Relaxed structures from a DFT study of these cases, among others:
- HfCl4 adsorbed on a full inhibitor layer of 3-hexyne (bound by hexyne + H* → C6H11*; 2.8 per nm²) on Cu2O(100) with 5.6 bridging OH per nm² (a model of copper's native oxide)
- the reaction HfCl4 → HfCl3* + Cl* at a full inhibitor layer of 3-hexyne (bound by hexyne + H* → C6H11*; 2.8 per nm²) on Cu2O(100) with 5.6 bridging OH per nm² (a model of copper's native oxide)
- the reaction O-H* + HfCl4 → O-HfCl3* + HCl at a full inhibitor layer of 3-hexyne (bound by hexyne + H* → C6H11*; 2.8 per nm²) on Cu2O(100) with 5.6 bridging OH per nm² (a model of copper's native oxide)
- the reaction HfCl4 → HfCl4* (between the inhibitors) at a full inhibitor layer of 3-hexyne (bound by hexyne + H* → C6H11*; 2.8 per nm²) on Cu2O(100) with 5.6 bridging OH per nm² (a model of copper's native oxide)
- the reaction O-[C6H11]* + HfCl4 → O-HfCl3* + [C6H11]Cl at a full inhibitor layer of 3-hexyne (bound by hexyne + H* → C6H11*; 2.8 per nm²) on Cu2O(100) with 5.6 bridging OH per nm² (a model of copper's native oxide)
- HfCl4 adsorbed on a full inhibitor layer of 3-hexyne (bound by hexyne + H* → C6H11*; 2.8 per nm²), less one molecule per cell, on Cu2O(100) with 5.6 bridging OH per nm² (a model of copper's native oxide)
- the reaction HfCl4 → HfCl3* + Cl* at a full inhibitor layer of 3-hexyne (bound by hexyne + H* → C6H11*; 2.8 per nm²), less one molecule per cell, on Cu2O(100) with 5.6 bridging OH per nm² (a model of copper's native oxide)
- the reaction O-H* + HfCl4 → O-HfCl3* + HCl at a full inhibitor layer of 3-hexyne (bound by hexyne + H* → C6H11*; 2.8 per nm²), less one molecule per cell, on Cu2O(100) with 5.6 bridging OH per nm² (a model of copper's native oxide)

They can include metastable forms and reference structures, such as a clean host or a free molecule. Learned potentials proposed many of the starting structures, and made any amorphous part.

A slab (C18Cu64H46O40), relaxed in r2SCAN+rVV10 with the first 56 atoms held:
168
Lattice="11.9648 0 0 0 11.9648 0 0 0 27.5" pbc="T T F"
H 2.984 0.804 6.008
H 8.967 0.816 6.012
H 5.975 3.802 6.002
H 11.955 3.81 6.005
H 2.991 6.791 6.003
H 8.97 6.787 6
H 5.982 9.79 6.003
H 11.963 9.783 6.015
O 5.976 2.989 6.521
O 11.957 2.994 6.521
O 2.989 5.976 6.522
O 8.971 5.975 6.521
O 5.98 8.975 6.521
O 11.962 8.967 6.53
O 2.984 11.954 6.526
O 8.966 11.963 6.525
Cu 1.565 0.014 7.71
Cu 4.402 0.014 7.711
Cu 7.549 0.019 7.711
Cu 10.384 0.017 7.71
Cu 1.411 3.013 7.706
Cu 4.558 3.011 7.706
Cu 7.394 3.013 7.707
Cu 10.54 3.014 7.707
Cu 1.57 6.001 7.706
Cu 4.406 5.999 7.708
Cu 7.552 5.999 7.706
Cu 10.388 6.001 7.708
Cu 1.416 8.988 7.714
Cu 4.563 8.997 7.706
Cu 7.397 8.995 7.708
Cu 10.542 8.988 7.713
O 5.975 0.001 8.656
O 2.984 2.989 8.651
O 8.967 2.991 8.653
O 5.98 5.982 8.652
O 11.962 5.983 8.652
O 2.992 8.972 8.655
O 8.968 8.971 8.656
O 11.957 11.963 8.655
Cu 2.983 1.487 9.713
Cu 5.978 1.505 9.71
Cu 8.969 1.488 9.714
Cu 11.959 1.503 9.708
Cu 2.985 4.491 9.708
Cu 5.98 4.481 9.716
Cu 8.97 4.493 9.71
Cu 11.96 4.482 9.714
Cu 2.989 7.469 9.715
Cu 5.978 7.486 9.708
Cu 8.969 7.469 9.718
Cu 11.961 7.485 9.71
Cu 2.986 10.476 9.71
Cu 5.977 10.463 9.717
Cu 8.969 10.476 9.71
Cu 11.958 10.46 9.715
O 2.939 0.001 10.81
O 0.015 2.988 10.778
O 6.004 2.989 10.78
O 2.971 5.982 10.785
O 8.993 5.979 10.795
O 0.062 8.966 10.795
O 5.94 8.967 10.793
O 8.957 11.962 10.787
Cu 1.522 3.02 11.821
Cu 7.509 2.984 11.832
Cu 10.487 2.969 11.84
Cu 7.48 5.957 11.848
Cu 7.476 8.943 11.812
Cu 7.444 11.943 11.839
Cu 4.449 11.954 11.848
Cu 4.537 2.962 11.872
Cu 1.511 5.945 11.895
Cu 4.448 5.976 11.872
Cu 10.485 5.962 11.881
Cu 10.533 8.931 11.868
Cu 1.51 9.04 11.932
Cu 4.47 9.019 11.907
Cu 1.457 11.949 11.897
Cu 10.445 11.9 11.865
O 8.999 2.987 12.906
O 3.022 3.05 12.888
O 5.961 5.904 12.896
O 8.99 8.95 12.859
O 5.941 11.944 12.906
O 0.02 5.894 12.958
O 2.996 9.134 13.011
O 11.926 11.839 12.956
Cu 8.936 1.399 13.837
Cu 11.668 1.48 13.844
Cu 6.195 1.556 13.819
Cu 3.007 4.618 13.846
Cu 8.944 7.382 13.829
Cu 0.169 7.519 13.823
Cu 6.157 7.46 13.837
Cu 6.102 10.334 13.809
Cu 8.872 10.563 13.762
Cu 6.152 4.348 13.85
Cu 11.806 4.319 13.895
Cu 8.984 4.56 13.857
Cu 2.931 7.504 13.861
Cu 11.876 10.265 13.91
Cu 2.38 1.796 14.041
Cu 3.456 10.466 14.239
O 6.274 2.938 15.049
O 11.485 2.903 15.043
O 2.96 6.048 15.034
O 8.888 5.975 15.035
O 6.396 8.899 14.96
O 8.751 11.945 15.011
H 4.253 0.637 15.135
O 0.186 8.878 15.118
O 1.755 0.778 15.446
H 7.146 2.951 15.466
H 9.684 9.498 15.534
H 9.68 6.017 15.586
H 5.719 8.842 15.648
H 9.498 11.907 15.623
H 0.216 2.79 15.704
C 3.883 11.721 15.686
H 4.519 4.163 15.983
C 2.511 11.883 16.027
H 11.833 5.734 16.139
C 3.686 6.095 16.191
H 3.675 8.169 16.208
C 11.38 8.5 16.197
H 5.819 10.992 16.243
C 10.103 8.881 16.333
H 2.003 3.964 16.387
H 11.771 11.381 16.536
C 4.026 7.276 16.736
C 4.879 11.257 16.737
C 3.995 4.742 16.753
H 1.225 7.683 16.945
H 1.905 10.026 16.87
C 11.676 6.164 17.137
H 8.438 7.826 17.137
H 7.875 10.261 17.087
C 1.862 11.088 17.137
C 2.746 3.973 17.19
C 0.158 7.625 17.173
H 4.527 10.347 17.236
H 5.541 1.282 17.253
H 2.997 2.937 17.427
H 10.62 6.065 17.401
C 0.428 11.502 17.426
C 9.175 8.574 17.463
H 4.687 4.831 17.591
H 0.373 0.583 17.734
C 5.174 0.387 17.762
H 0.283 5.558 17.841
H 5.531 8.249 17.893
C 8.424 9.824 17.924
C 4.738 7.503 18.033
H 2.48 11.194 18.034
H 2.289 4.432 18.069
H 0.022 8.018 18.186
H 0.005 10.881 18.216
H 4.278 0.668 18.322
H 9.72 8.131 18.302
H 9.116 10.581 18.302
H 5.247 6.593 18.357
H 5.934 0.065 18.479
H 7.71 9.59 18.717
H 3.272 8.895 18.836
C 3.798 7.988 19.141
H 3.042 7.23 19.357
H 4.343 8.207 20.062

A slab (C18Cu64H46O40), relaxed in r2SCAN+rVV10 with the first 56 atoms held:
168
Lattice="11.9648 0 0 0 11.9648 0 0 0 27.5" pbc="T T F"
H 2.984 0.804 6.008
H 8.967 0.816 6.012
H 5.975 3.802 6.002
H 11.955 3.81 6.005
H 2.991 6.791 6.003
H 8.97 6.787 6
H 5.982 9.79 6.003
H 11.963 9.783 6.015
O 5.976 2.989 6.521
O 11.957 2.994 6.521
O 2.989 5.976 6.522
O 8.971 5.975 6.521
O 5.98 8.975 6.521
O 11.962 8.967 6.53
O 2.984 11.954 6.526
O 8.966 11.963 6.525
Cu 1.565 0.014 7.71
Cu 4.402 0.014 7.711
Cu 7.549 0.019 7.711
Cu 10.384 0.017 7.71
Cu 1.411 3.013 7.706
Cu 4.558 3.011 7.706
Cu 7.394 3.013 7.707
Cu 10.54 3.014 7.707
Cu 1.57 6.001 7.706
Cu 4.406 5.999 7.708
Cu 7.552 5.999 7.706
Cu 10.388 6.001 7.708
Cu 1.416 8.988 7.714
Cu 4.563 8.997 7.706
Cu 7.397 8.995 7.708
Cu 10.542 8.988 7.713
O 5.975 0.001 8.656
O 2.984 2.989 8.651
O 8.967 2.991 8.653
O 5.98 5.982 8.652
O 11.962 5.983 8.652
O 2.992 8.972 8.655
O 8.968 8.971 8.656
O 11.957 11.963 8.655
Cu 2.983 1.487 9.713
Cu 5.978 1.505 9.71
Cu 8.969 1.488 9.714
Cu 11.959 1.503 9.708
Cu 2.985 4.491 9.708
Cu 5.98 4.481 9.716
Cu 8.97 4.493 9.71
Cu 11.96 4.482 9.714
Cu 2.989 7.469 9.715
Cu 5.978 7.486 9.708
Cu 8.969 7.469 9.718
Cu 11.961 7.485 9.71
Cu 2.986 10.476 9.71
Cu 5.977 10.463 9.717
Cu 8.969 10.476 9.71
Cu 11.958 10.46 9.715
O 2.939 0.001 10.809
O 0.014 2.988 10.778
O 6.005 2.989 10.78
O 2.972 5.982 10.785
O 8.992 5.979 10.795
O 0.062 8.966 10.795
O 5.94 8.967 10.794
O 8.957 11.962 10.787
Cu 1.522 3.019 11.821
Cu 7.51 2.985 11.832
Cu 10.487 2.97 11.841
Cu 7.479 5.957 11.849
Cu 7.477 8.942 11.812
Cu 7.445 11.943 11.839
Cu 4.449 11.954 11.847
Cu 4.537 2.962 11.872
Cu 1.511 5.944 11.894
Cu 4.447 5.976 11.873
Cu 10.484 5.962 11.881
Cu 10.533 8.931 11.868
Cu 1.511 9.04 11.932
Cu 4.47 9.019 11.908
Cu 1.458 11.948 11.897
Cu 10.446 11.9 11.866
O 3.022 3.048 12.888
O 8.999 2.988 12.906
O 5.96 5.904 12.897
O 8.99 8.95 12.859
O 5.942 11.945 12.906
O 0.02 5.893 12.957
O 2.996 9.134 13.012
O 11.927 11.84 12.956
Cu 8.937 1.4 13.837
Cu 11.669 1.481 13.844
Cu 6.196 1.557 13.819
Cu 3.004 4.616 13.845
Cu 8.944 7.382 13.829
Cu 0.168 7.518 13.822
Cu 6.157 7.46 13.837
Cu 6.103 10.334 13.809
Cu 8.874 10.563 13.762
Cu 6.153 4.348 13.852
Cu 11.807 4.319 13.895
Cu 8.984 4.561 13.858
Cu 2.93 7.503 13.861
Cu 11.875 10.265 13.909
Cu 2.381 1.795 14.042
Cu 3.457 10.466 14.239
O 6.275 2.939 15.05
O 11.487 2.903 15.044
O 2.957 6.046 15.033
O 8.888 5.976 15.036
O 6.398 8.9 14.96
O 8.753 11.945 15.01
H 4.255 0.637 15.136
O 0.185 8.877 15.117
O 1.757 0.777 15.447
H 7.147 2.951 15.466
H 9.684 9.5 15.537
H 9.679 6.018 15.588
H 5.723 8.845 15.649
H 9.5 11.907 15.622
H 0.217 2.79 15.705
C 3.886 11.721 15.686
H 4.508 4.154 15.978
C 2.514 11.882 16.028
H 11.823 5.732 16.142
C 3.685 6.09 16.188
H 3.68 8.165 16.207
C 11.38 8.5 16.196
H 5.823 10.994 16.242
C 10.104 8.883 16.334
H 1.992 3.968 16.391
H 11.774 11.381 16.539
C 3.989 4.736 16.75
C 4.029 7.27 16.734
C 4.883 11.257 16.736
H 1.225 7.677 16.939
H 1.907 10.024 16.868
C 11.67 6.164 17.139
H 8.442 7.827 17.144
H 7.875 10.261 17.087
C 1.865 11.085 17.137
C 2.738 3.974 17.191
C 0.158 7.624 17.171
H 4.533 10.347 17.235
H 5.542 1.283 17.254
H 2.984 2.937 17.428
H 10.614 6.071 17.406
C 0.432 11.5 17.428
C 9.178 8.577 17.466
H 4.686 4.822 17.585
H 0.378 0.58 17.738
C 5.177 0.386 17.763
H 0.277 5.558 17.843
H 5.539 8.236 17.89
C 8.425 9.827 17.925
C 4.742 7.494 18.03
H 2.485 11.189 18.034
H 2.287 4.436 18.071
H 0.028 8.02 18.184
H 0.009 10.878 18.219
H 4.28 0.666 18.323
H 9.724 8.137 18.306
H 9.116 10.586 18.301
H 5.248 6.582 18.355
H 5.938 0.065 18.478
H 7.712 9.594 18.719
H 3.284 8.893 18.835
C 3.806 7.983 19.139
H 3.046 7.229 19.357
H 4.353 8.199 20.06

A slab (C18Cl4Cu64H46HfO40), relaxed in r2SCAN+rVV10 with the first 56 atoms held:
173
Lattice="11.9648 0 0 0 11.9648 0 0 0 27.5" pbc="T T F"
H 2.984 0.804 6.008
H 8.967 0.816 6.012
H 5.975 3.802 6.002
H 11.955 3.81 6.005
H 2.991 6.791 6.003
H 8.97 6.787 6
H 5.982 9.79 6.003
H 11.963 9.783 6.015
O 5.976 2.989 6.521
O 11.957 2.994 6.521
O 2.989 5.976 6.522
O 8.971 5.975 6.521
O 5.98 8.975 6.521
O 11.962 8.967 6.53
O 2.984 11.954 6.526
O 8.966 11.963 6.525
Cu 1.565 0.014 7.71
Cu 4.402 0.014 7.711
Cu 7.549 0.019 7.711
Cu 10.384 0.017 7.71
Cu 1.411 3.013 7.706
Cu 4.558 3.011 7.706
Cu 7.394 3.013 7.707
Cu 10.54 3.014 7.707
Cu 1.57 6.001 7.706
Cu 4.406 5.999 7.708
Cu 7.552 5.999 7.706
Cu 10.388 6.001 7.708
Cu 1.416 8.988 7.714
Cu 4.563 8.997 7.706
Cu 7.397 8.995 7.708
Cu 10.542 8.988 7.713
O 5.975 0.001 8.656
O 2.984 2.989 8.651
O 8.967 2.991 8.653
O 5.98 5.982 8.652
O 11.962 5.983 8.652
O 2.992 8.972 8.655
O 8.968 8.971 8.656
O 11.957 11.963 8.655
Cu 2.983 1.487 9.713
Cu 5.978 1.505 9.71
Cu 8.969 1.488 9.714
Cu 11.959 1.503 9.708
Cu 2.985 4.491 9.708
Cu 5.98 4.481 9.716
Cu 8.97 4.493 9.71
Cu 11.96 4.482 9.714
Cu 2.989 7.469 9.715
Cu 5.978 7.486 9.708
Cu 8.969 7.469 9.718
Cu 11.961 7.485 9.71
Cu 2.986 10.476 9.71
Cu 5.977 10.463 9.717
Cu 8.969 10.476 9.71
Cu 11.958 10.46 9.715
O 9.008 -0.001 10.768
O 0.021 2.99 10.782
O 5.916 2.988 10.775
O 2.916 5.978 10.789
O 9.074 5.982 10.798
O 0.022 8.967 10.806
O 5.985 8.968 10.799
O 2.915 11.961 10.799
Cu 10.472 3.027 11.816
Cu 7.464 3.05 11.763
Cu 4.437 6.011 11.818
Cu 7.537 6.016 11.824
Cu 7.527 8.96 11.829
Cu 4.453 11.896 11.791
Cu 7.513 11.914 11.817
Cu 10.449 0 11.891
Cu 4.431 2.907 11.859
Cu 1.478 2.97 11.897
Cu 10.536 5.976 11.947
Cu 1.473 9.022 11.944
Cu 4.477 8.993 11.878
Cu 10.504 8.952 11.906
Cu 1.418 11.958 11.862
Cu 1.502 5.921 11.967
O 8.953 3.089 12.828
O 5.977 6.011 12.812
O 5.976 11.852 12.805
O 8.992 9.049 12.948
O 2.968 2.904 12.967
O 2.988 9.086 12.981
O 11.92 11.947 12.971
O 0.048 5.875 13.082
Cu 8.858 1.334 13.549
Cu 6.172 1.496 13.656
Cu 6.039 4.412 13.713
Cu 8.999 10.808 13.72
Cu 3.181 4.507 13.829
Cu 8.964 4.678 13.774
Cu 3.149 7.477 13.848
Cu 6.215 7.513 13.836
Cu 6.228 10.32 13.807
Cu 11.67 1.593 13.87
Cu 8.939 7.431 13.872
Cu 11.871 7.545 13.878
Cu 2.357 1.515 13.992
Cu 11.642 4.301 13.992
Cu 11.681 10.421 13.971
Cu 3.666 10.353 14.183
O 6.104 2.922 14.789
O 3.297 5.982 14.936
H 4.33 0.642 15.004
O 6.619 8.924 14.959
O 11.278 2.885 15.135
O 8.83 5.998 15.083
O 11.739 8.966 15.101
O 1.831 0.244 15.222
H 6.89 2.965 15.378
Cl 9.004 0.324 15.513
H 9.199 9.357 15.489
C 4.129 11.687 15.574
H 9.603 6.078 15.663
H 6.041 8.903 15.732
C 2.746 11.522 15.841
H 4.638 3.969 16.047
C 3.964 5.972 16.131
H 0.5 6.201 16.143
H 1.655 7.536 16.116
H 4.145 8.035 16.132
H 6.179 11.383 16.093
H 2.072 3.951 16.176
H 8.146 4.36 16.189
C 11 8.601 16.216
O 8.269 3.402 16.301
C 9.682 8.822 16.307
H 1.71 9.764 16.396
Hf 10.069 2.706 16.625
C 5.208 11.415 16.602
C 4.081 4.61 16.741
C 0.934 7.01 16.741
C 4.404 7.119 16.672
C 2.23 10.587 16.899
C 2.735 3.943 17.048
H 7.924 7.912 17.043
H 5.08 10.43 17.066
H 5.374 1.519 17.212
H 2.891 2.9 17.334
C 11.837 7.951 17.278
H 0.335 11.547 17.298
C 8.778 8.468 17.445
H 3.067 10.155 17.451
H 7.742 10.376 17.499
H 1.485 6.549 17.56
C 5.251 0.536 17.675
H 4.677 4.671 17.654
Cl 10.764 4.624 17.803
C 1.253 11.301 17.831
H 2.209 4.436 17.866
H 0.362 8.74 17.859
C 5.052 7.275 18.016
H 11.189 7.423 17.976
H 5.688 8.168 18.007
H 1.676 0.264 18.224
H 5.729 6.44 18.219
H 9.276 7.8 18.151
C 8.271 9.709 18.184
H 4.325 0.551 18.255
H 6.084 0.379 18.364
Cl 10.337 1.191 18.455
H 9.1 10.275 18.612
H 0.994 10.67 18.682
H 3.337 8.217 18.97
H 7.588 9.436 18.992
C 4.039 7.401 19.158
H 3.454 6.484 19.254
H 0.14 2.101 19.648
H 4.535 7.591 20.112
Cl 1.212 2.473 20.269

A slab (C18Cl3Cu64H45HfO40), relaxed in r2SCAN+rVV10 with the first 56 atoms held:
171
Lattice="11.9648 0 0 0 11.9648 0 0 0 27.5" pbc="T T F"
H 2.984 0.804 6.008
H 8.967 0.816 6.012
H 5.975 3.802 6.002
H 11.955 3.81 6.005
H 2.991 6.791 6.003
H 8.97 6.787 6
H 5.982 9.79 6.003
H 11.963 9.783 6.015
O 5.976 2.989 6.521
O 11.957 2.994 6.521
O 2.989 5.976 6.522
O 8.971 5.975 6.521
O 5.98 8.975 6.521
O 11.962 8.967 6.53
O 2.984 11.954 6.526
O 8.966 11.963 6.525
Cu 1.565 0.014 7.71
Cu 4.402 0.014 7.711
Cu 7.549 0.019 7.711
Cu 10.384 0.017 7.71
Cu 1.411 3.013 7.706
Cu 4.558 3.011 7.706
Cu 7.394 3.013 7.707
Cu 10.54 3.014 7.707
Cu 1.57 6.001 7.706
Cu 4.406 5.999 7.708
Cu 7.552 5.999 7.706
Cu 10.388 6.001 7.708
Cu 1.416 8.988 7.714
Cu 4.563 8.997 7.706
Cu 7.397 8.995 7.708
Cu 10.542 8.988 7.713
O 5.975 0.001 8.656
O 2.984 2.989 8.651
O 8.967 2.991 8.653
O 5.98 5.982 8.652
O 11.962 5.983 8.652
O 2.992 8.972 8.655
O 8.968 8.971 8.656
O 11.957 11.963 8.655
Cu 2.983 1.487 9.713
Cu 5.978 1.505 9.71
Cu 8.969 1.488 9.714
Cu 11.959 1.503 9.708
Cu 2.985 4.491 9.708
Cu 5.98 4.481 9.716
Cu 8.97 4.493 9.71
Cu 11.96 4.482 9.714
Cu 2.989 7.469 9.715
Cu 5.978 7.486 9.708
Cu 8.969 7.469 9.718
Cu 11.961 7.485 9.71
Cu 2.986 10.476 9.71
Cu 5.977 10.463 9.717
Cu 8.969 10.476 9.71
Cu 11.958 10.46 9.715
O 0.024 2.989 10.778
O 5.927 2.988 10.775
O 2.929 5.98 10.788
O 9.064 5.982 10.797
O 0.024 8.967 10.807
O 5.963 8.968 10.8
O 2.931 11.963 10.8
O 9.002 11.963 10.774
Cu 7.469 3.036 11.771
Cu 10.473 3.018 11.805
Cu 4.442 6.002 11.826
Cu 7.533 5.997 11.828
Cu 7.505 8.95 11.826
Cu 4.461 11.909 11.799
Cu 7.501 11.913 11.822
Cu 4.452 2.923 11.868
Cu 1.483 2.986 11.888
Cu 10.529 5.983 11.938
Cu 10.495 8.942 11.894
Cu 4.468 9.007 11.899
Cu 1.45 11.937 11.879
Cu 10.459 11.934 11.886
Cu 1.51 5.949 11.956
Cu 1.472 9.021 11.95
O 8.962 3.066 12.828
O 5.978 5.978 12.822
O 5.969 11.866 12.83
O 8.979 9.016 12.934
O 2.976 2.964 12.953
O 2.978 9.107 13
O 11.942 11.889 12.963
O 0.05 5.905 13.06
Cu 8.869 1.32 13.557
Cu 6.159 1.507 13.693
Cu 8.985 10.766 13.711
Cu 11.688 1.551 13.821
Cu 6.07 4.399 13.752
Cu 3.194 4.552 13.845
Cu 8.96 4.639 13.798
Cu 6.209 7.49 13.828
Cu 6.175 10.31 13.803
Cu 11.671 4.312 13.935
Cu 8.936 7.399 13.866
Cu 3.146 7.502 13.873
Cu 11.861 7.539 13.91
Cu 11.668 10.372 13.964
Cu 2.345 1.695 14.101
Cu 3.539 10.411 14.219
O 6.148 2.923 14.843
O 6.58 8.909 14.945
O 3.297 6.013 14.972
H 4.284 0.652 15.073
O 11.324 2.881 15.052
O 8.84 5.973 15.083
O 11.72 8.951 15.132
O 1.78 0.539 15.414
H 6.957 2.933 15.403
Cl 8.948 0.253 15.48
H 9.164 9.271 15.482
C 4.011 11.704 15.628
H 9.615 6.048 15.66
H 6.002 8.864 15.717
C 2.628 11.695 15.959
H 4.612 3.995 16.095
H 4.152 8.066 16.134
H 5.991 11.031 16.127
H 2.053 4.005 16.241
C 3.962 6.008 16.167
H 1.683 7.692 16.222
H 8.219 4.201 16.35
H 0.602 6.297 16.262
C 10.983 8.607 16.254
C 9.657 8.786 16.323
O 8.357 3.242 16.355
Hf 10.209 2.6 16.587
C 5.075 11.333 16.646
C 4.402 7.161 16.698
H 0.994 10.628 16.724
C 4.069 4.649 16.788
C 0.985 7.138 16.85
H 5.829 1.373 16.96
H 2.535 9.804 16.959
C 2.04 10.778 16.998
C 2.715 4.01 17.113
H 7.92 7.852 17.071
H 4.757 10.468 17.241
H 2.854 2.972 17.423
C 11.831 8.033 17.35
C 8.757 8.441 17.465
H 7.671 10.319 17.464
C 5.426 0.548 17.553
H 4.675 4.71 17.694
H 1.547 6.722 17.684
Cl 10.841 4.542 17.778
H 2.196 4.539 17.913
H 0.304 8.862 17.921
C 5.04 7.362 18.038
H 11.197 7.487 18.048
H 5.797 8.15 17.959
H 4.548 0.922 18.082
Cl 10.842 0.958 18.171
H 9.267 7.803 18.19
C 8.213 9.686 18.17
H 6.178 0.264 18.292
H 5.584 6.466 18.347
H 1.758 0.414 18.446
C 2.127 11.353 18.416
H 9.025 10.287 18.585
H 3.455 8.631 18.823
H 3.149 11.334 18.797
H 7.532 9.419 18.982
C 4.039 7.758 19.127
H 1.507 10.762 19.092
H 3.337 6.944 19.318
H 4.543 8.005 20.064

A slab (C18Cl4Cu64H46HfO40), relaxed in r2SCAN+rVV10 with the first 56 atoms held:
173
Lattice="11.9648 0 0 0 11.9648 0 0 0 27.5" pbc="T T F"
H 2.984 0.804 6.008
H 8.967 0.816 6.012
H 5.975 3.802 6.002
H 11.955 3.81 6.005
H 2.991 6.791 6.003
H 8.97 6.787 6
H 5.982 9.79 6.003
H 11.963 9.783 6.015
O 5.976 2.989 6.521
O 11.957 2.994 6.521
O 2.989 5.976 6.522
O 8.971 5.975 6.521
O 5.98 8.975 6.521
O 11.962 8.967 6.53
O 2.984 11.954 6.526
O 8.966 11.963 6.525
Cu 1.565 0.014 7.71
Cu 4.402 0.014 7.711
Cu 7.549 0.019 7.711
Cu 10.384 0.017 7.71
Cu 1.411 3.013 7.706
Cu 4.558 3.011 7.706
Cu 7.394 3.013 7.707
Cu 10.54 3.014 7.707
Cu 1.57 6.001 7.706
Cu 4.406 5.999 7.708
Cu 7.552 5.999 7.706
Cu 10.388 6.001 7.708
Cu 1.416 8.988 7.714
Cu 4.563 8.997 7.706
Cu 7.397 8.995 7.708
Cu 10.542 8.988 7.713
O 5.975 0.001 8.656
O 2.984 2.989 8.651
O 8.967 2.991 8.653
O 5.98 5.982 8.652
O 11.962 5.983 8.652
O 2.992 8.972 8.655
O 8.968 8.971 8.656
O 11.957 11.963 8.655
Cu 2.983 1.487 9.713
Cu 5.978 1.505 9.71
Cu 8.969 1.488 9.714
Cu 11.959 1.503 9.708
Cu 2.985 4.491 9.708
Cu 5.98 4.481 9.716
Cu 8.97 4.493 9.71
Cu 11.96 4.482 9.714
Cu 2.989 7.469 9.715
Cu 5.978 7.486 9.708
Cu 8.969 7.469 9.718
Cu 11.961 7.485 9.71
Cu 2.986 10.476 9.71
Cu 5.977 10.463 9.717
Cu 8.969 10.476 9.71
Cu 11.958 10.46 9.715
O 2.904 0.005 10.813
O 0.036 2.984 10.788
O 5.958 2.986 10.781
O 2.904 5.987 10.789
O 9.104 5.977 10.789
O 0.054 8.965 10.786
O 5.915 8.971 10.789
O 9.032 11.961 10.78
Cu 7.506 2.996 11.783
Cu 4.449 6.028 11.776
Cu 7.55 5.967 11.772
Cu 7.469 8.928 11.784
Cu 7.496 11.922 11.794
Cu 4.444 11.959 11.813
Cu 1.442 0.009 11.934
Cu 4.479 3.028 11.875
Cu 10.531 2.955 11.884
Cu 1.519 3.111 11.861
Cu 10.528 8.894 11.852
Cu 1.47 9.068 11.946
Cu 4.426 9.076 11.885
Cu 10.498 11.921 11.895
Cu 1.487 5.891 11.958
Cu 10.542 5.884 11.954
O 5.996 5.973 12.751
O 8.983 8.909 12.827
O 5.973 11.937 12.827
O 8.993 2.939 12.864
O 3.003 3.246 12.946
O 2.951 9.254 12.997
O 11.94 11.927 13.042
O 0.045 5.706 13.08
Cu 8.928 1.203 13.598
Cu 8.926 10.614 13.614
Cu 6.19 1.559 13.732
Cu 6.084 4.406 13.714
Cu 6.136 7.511 13.743
Cu 8.89 7.354 13.814
Cu 11.95 7.406 13.814
Cu 6.076 10.342 13.77
Cu 8.904 4.482 13.874
Cu 3.363 4.752 13.947
Cu 3.188 7.663 13.869
Cu 11.727 10.312 13.918
Cu 11.585 1.555 13.973
Cu 2.3 2.033 14.097
Cu 11.652 4.156 14.051
Cu 3.394 10.672 14.139
O 6.169 2.983 14.89
O 6.348 8.913 14.917
H 4.174 0.906 15.011
O 8.605 5.939 14.959
O 3.55 6.254 15.019
O 11.84 8.828 15.022
H 6.991 3.085 15.407
Cl 8.865 11.886 15.382
O 1.689 0.966 15.468
O 11.469 2.846 15.475
H 9.336 9.224 15.471
C 3.856 0 15.55
H 5.67 8.804 15.606
H 8.581 2.036 15.76
H 9.117 5.989 15.777
H 1.314 6.617 15.814
H 0.392 2.714 15.865
H 5.829 11.211 15.939
C 2.503 0.105 15.977
O 8.754 2.948 16.051
H 5.591 4.964 16.103
H 3.383 3.76 16.231
C 4.122 6.473 16.239
C 11.135 8.466 16.162
H 11.791 5.794 16.314
H 3.404 8.424 16.333
C 9.825 8.713 16.298
H 11.855 11.151 16.419
C 4.928 11.469 16.508
C 0.629 6.46 16.65
C 4.826 5.291 16.818
C 4.012 7.672 16.844
H 2.222 10.174 16.89
H 4.608 10.541 16.989
H 5.71 1.44 17.061
C 3.89 4.127 17.132
C 1.955 11.216 17.093
H 8.202 7.661 17.181
C 0.048 7.777 17.16
H 7.517 10.032 17.154
Hf 10.276 3.097 17.301
C 0.463 11.364 17.326
H 1.182 5.944 17.436
H 0.877 8.447 17.413
H 4.451 3.291 17.547
C 8.938 8.426 17.468
C 5.32 0.546 17.554
H 0.224 0.41 17.653
H 5.35 5.592 17.725
H 3.12 4.419 17.847
C 8.172 9.66 17.944
H 2.508 11.484 18.002
Cl 9.604 5.173 18.134
H 11.451 7.598 18.077
H 0.124 10.675 18.101
H 6.098 0.162 18.217
H 4.466 0.849 18.165
Cl 0.59 3.09 18.178
C 4.493 7.99 18.231
H 8.851 10.467 18.223
H 9.509 8.005 18.296
H 4.73 9.056 18.303
H 5.433 7.472 18.441
Cl 9.533 1.397 18.713
H 7.553 9.416 18.811
H 2.523 8.169 19.136
H 3.248 6.572 19.307
C 3.465 7.642 19.311
H 3.825 7.916 20.305
